Relaxed crystal structures

GeO2 (P42/mnm), relaxed in r2SCAN0:
{"group": "P4_2/mnm", "cell": {"a": 4.37, "c": 2.844}, "sites": [["Ge", "2a", 0, 0, 0], ["O", "4f", 0.3058, 0.3058, 0]]}

Ge7SiO16 (Fmmm), relaxed in r2SCAN:
{"group": "Fmmm", "cell": {"a": 12.384, "b": 12.406, "c": 5.692}, "sites": [["Si", "4a", 0, 0, 0], ["Ge", "4b", 0, 0, 0.5], ["Ge", "8c", 0, 0.25, 0.25], ["Ge", "8d", 0.25, 0, 0.25], ["Ge", "8e", 0.25, 0.25, 0], ["O", "8g", 0.1492, 0, 0], ["O", "8g", 0.3471, 0, 0], ["O", "16o", 0.0971, 0.2533, 0], ["O", "16m", 0, 0.0946, 0.2381], ["O", "16k", 0.25, 0.1527, 0.25]]}

HfGe7O16 (Fmmm), relaxed in r2SCAN:
{"group": "Fmmm", "cell": {"a": 12.684, "b": 12.567, "c": 5.853}, "sites": [["Hf", "4a", 0, 0, 0], ["Ge", "4b", 0, 0, 0.5], ["Ge", "8c", 0, 0.25, 0.25], ["Ge", "8d", 0.25, 0, 0.25], ["Ge", "8e", 0.25, 0.25, 0], ["O", "8g", 0.1608, 0, 0], ["O", "8g", 0.3486, 0, 0], ["O", "16o", 0.0971, 0.2433, 0], ["O", "16m", 0, 0.1016, 0.269], ["O", "16k", 0.25, 0.1534, 0.25]]}

Ge3SiO8 (P-421m), relaxed in r2SCAN:
{"group": "P-42_1m", "cell": {"a": 4.353, "c": 11.284}, "sites": [["Si", "2c", 0, 0.5, 0.8138], ["Ge", "2c", 0, 0.5, 0.0619], ["Ge", "2c", 0, 0.5, 0.3092], ["Ge", "2c", 0, 0.5, 0.5653], ["O", "4e", 0.2975, 0.7975, 0.8143], ["O", "4e", 0.3105, 0.8105, 0.0673], ["O", "4e", 0.3101, 0.8101, 0.3049], ["O", "4e", 0.3058, 0.8058, 0.5633]]}

Ge3SiO8 (P3121), relaxed in r2SCAN:
{"group": "P3_121", "cell": {"a": 9.944, "c": 5.6}, "sites": [["Si", "3a", 0.2226, 0, "1/3"], ["Ge", "3a", 0.7297, 0, "1/3"], ["Ge", "6c", 0.2273, 0.4974, 0.3475], ["O", "6c", 0.1987, 0.1407, 0.2389], ["O", "6c", 0.6982, 0.1476, 0.2328], ["O", "6c", 0.1943, 0.6458, 0.2566], ["O", "6c", 0.7101, 0.6578, 0.2243]]}
